Relaxed structures: K2CdZrO4

In K2CdZrO4, every K atom was replaced by Na, Rb, Ag or Cs. Each began in the structure of K2CdZrO4, and the atoms and the lattice relaxed within its symmetry.

K2CdZrO4 (I-4), relaxed in HSE06 (our DFT code) (doubtful: it relaxed to a cell whose proportions differ from the given one's by over 8%):
{"group": "I-4", "cell": {"a": 5.879, "c": 8.895}, "sites": [["Cd", "2b", 0, 0, 0.5], ["K", "2a", 0, 0, 0], ["K", "2d", 0, 0.5, 0.75], ["O", "8g", 0.1613, 0.271, 0.3704], ["Zr", "2c", 0, 0.5, 0.25]]}

Na2CdZrO4 (I-4), relaxed in PBEsol (our DFT code):
{"group": "I-4", "cell": {"a": 5.172, "c": 9.6}, "sites": [["Cd", "2b", 0, 0, 0.5], ["Na", "2a", 0, 0, 0], ["Na", "2d", 0, 0.5, 0.75], ["O", "8g", 0.2105, 0.2683, 0.3667], ["Zr", "2c", 0, 0.5, 0.25]]}

Na2CdZrO4 (I-4), relaxed in HSE06 (our DFT code):
{"group": "I-4", "cell": {"a": 5.17, "c": 9.722}, "sites": [["Cd", "2b", 0, 0, 0.5], ["Na", "2a", 0, 0, 0], ["Na", "2d", 0, 0.5, 0.75], ["O", "8g", 0.2083, 0.2691, 0.3663], ["Zr", "2c", 0, 0.5, 0.25]]}

Rb2CdZrO4 (I-4), relaxed in PBEsol (our DFT code):
{"group": "I-4", "cell": {"a": 6.105, "c": 8.475}, "sites": [["Cd", "2b", 0, 0, 0.5], ["O", "8g", 0.1483, 0.2726, 0.3749], ["Rb", "2a", 0, 0, 0], ["Rb", "2d", 0, 0.5, 0.75], ["Zr", "2c", 0, 0.5, 0.25]]}

Rb2CdZrO4 (I-4), relaxed in HSE06 (our DFT code):
{"group": "I-4", "cell": {"a": 6.103, "c": 8.792}, "sites": [["Cd", "2b", 0, 0, 0.5], ["O", "8g", 0.1425, 0.2713, 0.372], ["Rb", "2a", 0, 0, 0], ["Rb", "2d", 0, 0.5, 0.75], ["Zr", "2c", 0, 0.5, 0.25]]}

Ag2CdZrO4 (I-4), relaxed in PBEsol (our DFT code):
{"group": "I-4", "cell": {"a": 5.08, "c": 9.958}, "sites": [["Ag", "2a", 0, 0, 0], ["Ag", "2d", 0, 0.5, 0.75], ["Cd", "2b", 0, 0, 0.5], ["O", "8g", 0.2079, 0.2653, 0.3668], ["Zr", "2c", 0, 0.5, 0.25]]}

Ag2CdZrO4 (I-4), relaxed in HSE06 (our DFT code):
{"group": "I-4", "cell": {"a": 5.179, "c": 9.949}, "sites": [["Ag", "2a", 0, 0, 0], ["Ag", "2d", 0, 0.5, 0.75], ["Cd", "2b", 0, 0, 0.5], ["O", "8g", 0.1997, 0.2666, 0.3663], ["Zr", "2c", 0, 0.5, 0.25]]}

Cs2CdZrO4 (I-4), relaxed in PBEsol (our DFT code):
{"group": "I-4", "cell": {"a": 6.276, "c": 8.638}, "sites": [["Cd", "2b", 0, 0, 0.5], ["Cs", "2a", 0, 0, 0], ["Cs", "2d", 0, 0.5, 0.75], ["O", "8g", 0.1278, 0.2713, 0.3746], ["Zr", "2c", 0, 0.5, 0.25]]}

Cs2CdZrO4 (I-4), relaxed in HSE06 (our DFT code):
{"group": "I-4", "cell": {"a": 6.287, "c": 8.953}, "sites": [["Cd", "2b", 0, 0, 0.5], ["Cs", "2a", 0, 0, 0], ["Cs", "2d", 0, 0.5, 0.75], ["O", "8g", 0.1203, 0.2698, 0.3715], ["Zr", "2c", 0, 0.5, 0.25]]}

Cs2CdZrO4 (I-4), relaxed in LDA (CP2K):
{"group": "I-4", "cell": {"a": 6.284, "c": 8.327}, "sites": [["Cd", "2b", 0, 0, 0.5], ["Cs", "2a", 0, 0, 0], ["Cs", "2d", 0, 0.5, 0.75], ["O", "8g", 0.13, 0.2735, 0.377], ["Zr", "2c", 0, 0.5, 0.25]]}

Rb2CdZrO4 (I-4), held on the lattice of K2CdZrO4, relaxed in r2SCAN (our DFT code):
{"group": "I-4", "cell": {"a": 6.012, "c": 8.227}, "sites": [["Cd", "2b", 0, 0, 0.5], ["O", "8g", 0.1564, 0.2722, 0.3759], ["Rb", "2a", 0, 0, 0], ["Rb", "2d", 0, 0.5, 0.75], ["Zr", "2c", 0, 0.5, 0.25]]}

Rb2CdZrO4 (I-4), held on the lattice of K2CdZrO4, relaxed in PBEsol (our DFT code):
{"group": "I-4", "cell": {"a": 5.902, "c": 8.531}, "sites": [["Cd", "2b", 0, 0, 0.5], ["O", "8g", 0.158, 0.2694, 0.3728], ["Rb", "2a", 0, 0, 0], ["Rb", "2d", 0, 0.5, 0.75], ["Zr", "2c", 0, 0.5, 0.25]]}

Rb2CdZrO4 (I-4), held on the lattice of K2CdZrO4, relaxed in HSE06 (our DFT code) (doubtful: it relaxed to a cell whose proportions differ from the given one's by over 8%):
{"group": "I-4", "cell": {"a": 5.879, "c": 8.897}, "sites": [["Cd", "2b", 0, 0, 0.5], ["O", "8g", 0.1524, 0.2681, 0.3701], ["Rb", "2a", 0, 0, 0], ["Rb", "2d", 0, 0.5, 0.75], ["Zr", "2c", 0, 0.5, 0.25]]}
